Relaxed point defects in HfZr2N4 (Cmcm)

Each is one defect in a periodic cell, named by the atoms that it adds and removes. Nearby atoms may have rearranged, and its site needn't be the most stable one. Unless it was free, the lattice is the bulk crystal's, which may come from another functional.

One interstitial Ca atom (CaHf10N40Zr20), relaxed in r2SCAN with the lattice free:
71
Lattice="7.8039 -5.2532 -0.018 15.6078 0 -0.0001 0 0.0358 10.6606" pbc="T T T"
Zr 4.756 -1.539 0.713
Zr 17.099 -1.539 0.713
Zr 7.81 -1.408 0.827
Zr 14.044 -1.408 0.827
Zr 10.927 -1.325 0.781
N 9.359 -2.914 1.254
N 12.496 -2.914 1.254
N 18.731 -2.908 1.308
N 6.239 -2.881 1.359
N 15.615 -2.881 1.359
Hf 10.927 -4.332 1.537
N 1.617 -0.218 2.639
N 4.629 -0.218 2.639
N 7.791 -0.212 2.654
N 10.927 -0.218 2.653
N 14.064 -0.212 2.654
Hf 7.868 -4.01 2.84
Hf 13.987 -4.01 2.839
Hf 17.163 -3.969 2.765
Hf 20.3 -3.969 2.765
Ca 10.927 -4.135 3.929
N 6.215 -2.768 4.074
N 15.64 -2.768 4.074
N 18.731 -2.785 4.06
N 9.26 -2.701 4.196
N 12.594 -2.701 4.196
Zr 7.789 -1.249 4.538
Zr 14.065 -1.249 4.538
Zr 4.716 -1.371 4.645
Zr 17.138 -1.371 4.645
Zr 10.927 -1.232 4.553
N 7.83 -5.072 5.19
N 14.024 -5.073 5.19
N 17.168 -5.118 5.233
N 20.294 -5.118 5.233
N 3.123 -0.087 5.703
Zr 6.233 -3.803 6.132
Zr 15.621 -3.803 6.132
Zr 18.731 -3.838 6.122
Zr 9.284 -3.729 6.271
Zr 12.571 -3.729 6.271
N 4.7 -2.35 6.653
N 7.77 -2.302 6.738
N 10.927 -2.297 6.691
N 14.084 -2.302 6.738
N 17.154 -2.35 6.653
Hf 3.123 -1.136 7.823
N 9.321 -4.972 7.981
N 12.534 -4.972 7.981
N 15.611 -4.949 7.971
N 18.731 -4.93 7.967
N 21.851 -4.949 7.971
Hf 9.383 -1.155 8.104
Hf 12.471 -1.155 8.104
Hf 6.271 -1.247 8.154
Hf 15.583 -1.247 8.154
N 4.696 -2.399 9.374
N 7.802 -2.397 9.395
N 10.927 -2.372 9.354
N 14.053 -2.397 9.395
N 17.159 -2.399 9.374
Zr 9.289 -3.848 9.728
Zr 12.565 -3.848 9.728
Zr 6.238 -3.963 9.843
Zr 15.616 -3.963 9.843
Zr 18.731 -3.849 9.813
N 6.265 -0.098 10.507
N 9.368 -0.066 10.541
N 12.486 -0.066 10.541
N 15.59 -0.098 10.507
N 3.123 -0.029 10.541
